Relaxed structures from a DFT study of the etch step (*Ge)2(*SiCl)SiCl + HCl(g) → (*Ge)2SiCl2 + *SiHCl (HCl breaking the Si-Si dimer bond; Ge in place of two of the site's Si neighbours) on Si(100)-(2×1), with one Cl on each dimer atom

They can include metastable forms and reference structures, such as a clean host or a free molecule. Learned potentials proposed many of the starting structures, and made any amorphous part.

A slab (Cl8Ge2H16Si54), relaxed in r2SCAN+rVV10 with the first 32 atoms held:
80
Lattice="10.8715 0 0 0 10.8715 0 0 0 27.5" pbc="T T F"
H 0.805 0.805 6.004
H 6.24 0.804 6
H 1.913 1.913 6.004
H 7.35 1.914 6
H 3.523 3.523 6.004
H 8.958 3.522 6
H 4.63 4.63 6.004
H 10.068 4.632 6
H 0.804 6.24 6
H 6.241 6.241 6.004
H 1.914 7.35 6
H 7.348 7.348 6.004
H 3.522 8.958 6
H 8.959 8.959 6.004
H 4.632 10.068 6
H 10.066 10.066 6.004
Si 0 0 6.927
Si 5.436 0 6.927
Si 2.718 2.718 6.927
Si 8.154 2.718 6.927
Si 0 5.436 6.927
Si 5.436 5.436 6.927
Si 2.718 8.154 6.927
Si 8.154 8.154 6.927
Si 4.077 1.359 8.286
Si 9.513 1.359 8.286
Si 1.359 4.077 8.286
Si 6.795 4.077 8.286
Si 4.077 6.795 8.286
Si 9.513 6.795 8.286
Si 1.359 9.513 8.286
Si 6.795 9.513 8.286
Si 8.131 0.022 9.643
Si 5.459 2.695 9.644
Si 10.851 2.74 9.643
Si 8.174 5.415 9.642
Si 2.698 5.456 9.643
Si 0.019 8.135 9.64
Si 5.414 8.174 9.643
Si 2.739 10.851 9.642
Si 1.36 1.36 10.924
Si 4.079 4.074 10.925
Si 6.794 6.793 10.924
Si 9.511 9.514 10.924
Si 6.796 1.358 11.081
Si 9.511 4.076 11.075
Si 1.357 6.797 11.069
Si 4.077 9.514 11.075
Si 10.868 0.005 12.245
Si 2.728 2.709 12.244
Si 5.445 5.425 12.244
Si 8.149 8.157 12.245
Si 8.157 2.717 12.479
Si 10.858 5.452 12.46
Si 2.701 8.167 12.46
Si 5.436 10.868 12.478
Si 9.574 1.288 13.732
Si 4.013 1.419 13.728
Si 6.734 4.14 13.728
Si 9.445 6.865 13.719
Si 6.866 9.451 13.732
Si 1.289 9.58 13.72
Ge 1.409 4.016 13.762
Ge 4.137 6.744 13.761
Si 2.221 0.488 14.942
Si 4.951 3.203 14.95
Si 7.665 5.933 14.942
Si 10.37 8.655 14.935
Si 8.661 10.364 14.941
Si 0.491 2.174 14.971
Si 3.244 4.91 14.999
Si 5.979 7.663 14.97
Cl 0.008 2.652 16.912
Cl 5.474 2.679 16.871
Cl 2.771 5.381 16.943
Cl 8.182 5.416 16.867
Cl 0.006 8.146 16.865
Cl 5.5 8.146 16.912
Cl 2.737 10.843 16.867
Cl 8.17 10.854 16.88

A slab (Cl9Ge2H17Si54), relaxed in r2SCAN+rVV10 with the first 32 atoms held:
82
Lattice="10.8715 0 0 0 10.8715 0 0 0 27.5" pbc="T T F"
H 0.805 0.805 6.004
H 6.24 0.804 6
H 1.913 1.913 6.004
H 7.35 1.914 6
H 3.523 3.523 6.004
H 8.958 3.522 6
H 4.63 4.63 6.004
H 10.068 4.632 6
H 0.804 6.24 6
H 6.241 6.241 6.004
H 1.914 7.35 6
H 7.348 7.348 6.004
H 3.522 8.958 6
H 8.959 8.959 6.004
H 4.632 10.068 6
H 10.066 10.066 6.004
Si 0 0 6.927
Si 5.436 0 6.927
Si 2.718 2.718 6.927
Si 8.154 2.718 6.927
Si 0 5.436 6.927
Si 5.436 5.436 6.927
Si 2.718 8.154 6.927
Si 8.154 8.154 6.927
Si 4.077 1.359 8.286
Si 9.513 1.359 8.286
Si 1.359 4.077 8.286
Si 6.795 4.077 8.286
Si 4.077 6.795 8.286
Si 9.513 6.795 8.286
Si 1.359 9.513 8.286
Si 6.795 9.513 8.286
Si 8.131 0.022 9.643
Si 5.459 2.695 9.644
Si 10.852 2.739 9.643
Si 8.175 5.414 9.642
Si 2.698 5.455 9.643
Si 0.019 8.135 9.64
Si 5.414 8.174 9.643
Si 2.739 10.851 9.642
Si 1.361 1.36 10.925
Si 4.079 4.074 10.924
Si 6.794 6.793 10.923
Si 9.511 9.514 10.924
Si 6.796 1.357 11.081
Si 9.511 4.076 11.075
Si 1.357 6.797 11.069
Si 4.077 9.515 11.075
Si 10.868 0.005 12.246
Si 2.729 2.709 12.245
Si 5.446 5.425 12.242
Si 8.149 8.157 12.245
Si 8.159 2.716 12.478
Si 10.859 5.451 12.46
Si 2.7 8.168 12.459
Si 5.435 10.868 12.479
Si 9.575 1.287 13.734
Si 4.014 1.419 13.729
Si 6.733 4.137 13.725
Si 9.448 6.866 13.719
Si 6.867 9.454 13.732
Si 1.289 9.58 13.721
Ge 1.409 4.015 13.763
Ge 4.134 6.742 13.757
Si 2.222 0.488 14.945
Si 7.666 5.931 14.935
Si 10.371 8.655 14.939
Si 8.661 10.365 14.945
Si 0.49 2.174 14.974
Si 4.951 3.202 14.952
Si 3.245 4.909 14.999
Si 5.981 7.658 14.958
Cl 0.004 2.658 16.912
Cl 5.476 2.698 16.874
Cl 2.79 5.386 16.944
Cl 8.16 5.428 16.872
Cl 0.007 8.142 16.866
Cl 5.511 8.127 16.915
Cl 2.744 10.84 16.867
Cl 8.165 10.853 16.881
H 5.756 6.045 18.591
Cl 5.572 5.459 19.718

A slab (Cl9Ge2H17Si54), relaxed in r2SCAN+rVV10 with the first 32 atoms held:
82
Lattice="10.8715 0 0 0 10.8715 0 0 0 27.5" pbc="T T F"
H 0.805 0.805 6.004
H 6.24 0.804 6
H 1.913 1.913 6.004
H 7.35 1.914 6
H 3.523 3.523 6.004
H 8.958 3.522 6
H 4.63 4.63 6.004
H 10.068 4.632 6
H 0.804 6.24 6
H 6.241 6.241 6.004
H 1.914 7.35 6
H 7.348 7.348 6.004
H 3.522 8.958 6
H 8.959 8.959 6.004
H 4.632 10.068 6
H 10.066 10.066 6.004
Si 0 0 6.927
Si 5.436 0 6.927
Si 2.718 2.718 6.927
Si 8.154 2.718 6.927
Si 0 5.436 6.927
Si 5.436 5.436 6.927
Si 2.718 8.154 6.927
Si 8.154 8.154 6.927
Si 4.077 1.359 8.286
Si 9.513 1.359 8.286
Si 1.359 4.077 8.286
Si 6.795 4.077 8.286
Si 4.077 6.795 8.286
Si 9.513 6.795 8.286
Si 1.359 9.513 8.286
Si 6.795 9.513 8.286
Si 8.136 0.017 9.64
Si 5.458 2.696 9.642
Si 10.863 2.743 9.641
Si 8.166 5.425 9.638
Si 0.023 8.13 9.647
Si 5.411 8.162 9.641
Si 2.728 10.86 9.638
Si 2.696 5.457 9.654
Si 1.372 1.376 10.943
Si 4.082 4.072 10.933
Si 6.778 6.782 10.943
Si 9.514 9.511 10.928
Si 9.541 4.114 11.045
Si 4.039 9.484 11.045
Si 6.798 1.355 11.067
Si 1.358 6.796 11.093
Si 0.008 0.005 12.246
Si 8.149 8.146 12.246
Si 2.752 2.719 12.281
Si 5.435 5.402 12.281
Si 8.208 2.741 12.401
Si 5.413 10.818 12.401
Si 10.858 5.467 12.499
Si 2.686 8.168 12.499
Si 4.017 1.317 13.683
Si 9.582 1.332 13.68
Si 6.836 4.137 13.683
Si 6.822 9.443 13.68
Ge 1.416 4.008 13.801
Ge 4.146 6.737 13.8
Si 9.448 6.912 13.769
Si 1.242 9.578 13.769
Si 5.227 2.927 14.847
H 4.163 3.99 14.846
Si 8.544 10.481 14.847
Si 2.213 0.476 14.96
Si 0.482 2.165 14.985
Si 7.678 5.941 14.96
Si 5.989 7.671 14.985
Si 10.223 8.802 14.977
Si 2.763 5.391 15.225
Cl 1.372 6.783 15.872
Cl 7.994 0.159 16.748
Cl 5.681 2.472 16.779
Cl 10.855 2.644 16.921
Cl 8.182 5.407 16.882
Cl 5.509 8.17 16.921
Cl 2.746 10.844 16.883
Cl 10.328 8.697 17.045
Cl 3.358 4.796 17.108

A slab (Cl9Ge2H17Si54), relaxed in r2SCAN+rVV10 with the first 32 atoms held:
82
Lattice="10.8715 0 0 0 10.8715 0 0 0 27.5" pbc="T T F"
H 0.805 0.805 6.004
H 6.24 0.804 6
H 1.913 1.913 6.004
H 7.35 1.914 6
H 3.523 3.523 6.004
H 8.958 3.522 6
H 4.63 4.63 6.004
H 10.068 4.632 6
H 0.804 6.24 6
H 6.241 6.241 6.004
H 1.914 7.35 6
H 7.348 7.348 6.004
H 3.522 8.958 6
H 8.959 8.959 6.004
H 4.632 10.068 6
H 10.066 10.066 6.004
Si 0 0 6.927
Si 5.436 0 6.927
Si 2.718 2.718 6.927
Si 8.154 2.718 6.927
Si 0 5.436 6.927
Si 5.436 5.436 6.927
Si 2.718 8.154 6.927
Si 8.154 8.154 6.927
Si 4.077 1.359 8.286
Si 9.513 1.359 8.286
Si 1.359 4.077 8.286
Si 6.795 4.077 8.286
Si 4.077 6.795 8.286
Si 9.513 6.795 8.286
Si 1.359 9.513 8.286
Si 6.795 9.513 8.286
Si 8.132 0.022 9.643
Si 5.459 2.695 9.644
Si 10.85 2.74 9.643
Si 8.174 5.415 9.642
Si 2.698 5.456 9.643
Si 0.019 8.135 9.64
Si 5.414 8.174 9.643
Si 2.739 10.851 9.642
Si 1.36 1.36 10.923
Si 4.079 4.075 10.925
Si 6.794 6.792 10.925
Si 9.511 9.514 10.924
Si 6.796 1.358 11.081
Si 9.51 4.076 11.076
Si 1.356 6.796 11.069
Si 4.077 9.514 11.075
Si 10.867 0.006 12.245
Si 2.727 2.71 12.242
Si 5.444 5.425 12.245
Si 8.148 8.157 12.247
Si 8.156 2.718 12.479
Si 10.857 5.453 12.461
Si 2.702 8.166 12.46
Si 5.437 10.866 12.477
Si 9.572 1.288 13.733
Si 4.016 1.421 13.723
Si 6.734 4.14 13.73
Si 9.444 6.865 13.721
Si 6.865 9.45 13.734
Si 1.286 9.576 13.718
Ge 1.41 4.018 13.761
Ge 4.136 6.743 13.763
Si 2.218 0.492 14.928
Si 7.664 5.932 14.946
Si 10.369 8.655 14.939
Si 8.659 10.365 14.944
Si 0.489 2.177 14.968
Si 4.948 3.204 14.95
Si 3.242 4.911 15.002
Si 5.978 7.663 14.973
Cl 0.033 2.641 16.92
Cl 5.455 2.674 16.874
Cl 2.768 5.366 16.946
Cl 8.185 5.411 16.867
Cl 0.008 8.145 16.866
Cl 5.495 8.146 16.913
Cl 2.733 10.843 16.865
Cl 8.171 10.86 16.88
H 2.644 1.983 18.534
Cl 2.743 2.592 19.659

A slab (Cl9Ge2H17Si54), relaxed in r2SCAN+rVV10 with the first 32 atoms held:
82
Lattice="10.8715 0 0 0 10.8715 0 0 0 27.5" pbc="T T F"
H 0.805 0.805 6.004
H 6.24 0.804 6
H 1.913 1.913 6.004
H 7.35 1.914 6
H 3.523 3.523 6.004
H 8.958 3.522 6
H 4.63 4.63 6.004
H 10.068 4.632 6
H 0.804 6.24 6
H 6.241 6.241 6.004
H 1.914 7.35 6
H 7.348 7.348 6.004
H 3.522 8.958 6
H 8.959 8.959 6.004
H 4.632 10.068 6
H 10.066 10.066 6.004
Si 0 0 6.927
Si 5.436 0 6.927
Si 2.718 2.718 6.927
Si 8.154 2.718 6.927
Si 0 5.436 6.927
Si 5.436 5.436 6.927
Si 2.718 8.154 6.927
Si 8.154 8.154 6.927
Si 4.077 1.359 8.286
Si 9.513 1.359 8.286
Si 1.359 4.077 8.286
Si 6.795 4.077 8.286
Si 4.077 6.795 8.286
Si 9.513 6.795 8.286
Si 1.359 9.513 8.286
Si 6.795 9.513 8.286
Si 8.131 0.022 9.643
Si 5.459 2.695 9.644
Si 10.851 2.74 9.644
Si 8.175 5.414 9.642
Si 2.698 5.456 9.643
Si 0.019 8.135 9.64
Si 5.414 8.174 9.643
Si 2.739 10.851 9.642
Si 1.361 1.36 10.925
Si 4.079 4.074 10.925
Si 6.794 6.793 10.923
Si 9.511 9.514 10.924
Si 6.796 1.358 11.081
Si 9.511 4.076 11.075
Si 1.357 6.797 11.069
Si 4.077 9.515 11.075
Si 10.868 0.005 12.247
Si 2.729 2.709 12.246
Si 5.446 5.425 12.242
Si 8.149 8.156 12.246
Si 8.158 2.716 12.478
Si 10.859 5.451 12.46
Si 2.7 8.169 12.459
Si 5.435 10.868 12.479
Si 9.574 1.288 13.734
Si 4.013 1.419 13.73
Si 6.733 4.138 13.726
Si 9.448 6.866 13.72
Si 6.867 9.454 13.732
Si 1.288 9.581 13.722
Ge 1.408 4.015 13.763
Ge 4.134 6.742 13.757
Si 2.221 0.488 14.946
Si 7.666 5.93 14.938
Si 10.371 8.655 14.939
Si 8.661 10.365 14.946
Si 0.49 2.174 14.975
Si 4.952 3.203 14.952
Si 3.245 4.909 14.998
Si 5.981 7.658 14.958
Cl 0.005 2.658 16.912
Cl 5.475 2.699 16.875
Cl 2.791 5.386 16.945
Cl 8.158 5.428 16.874
Cl 0.007 8.143 16.866
Cl 5.507 8.133 16.914
Cl 2.743 10.841 16.868
Cl 8.166 10.854 16.881
H 5.642 6.076 18.594
Cl 5.562 5.481 19.727
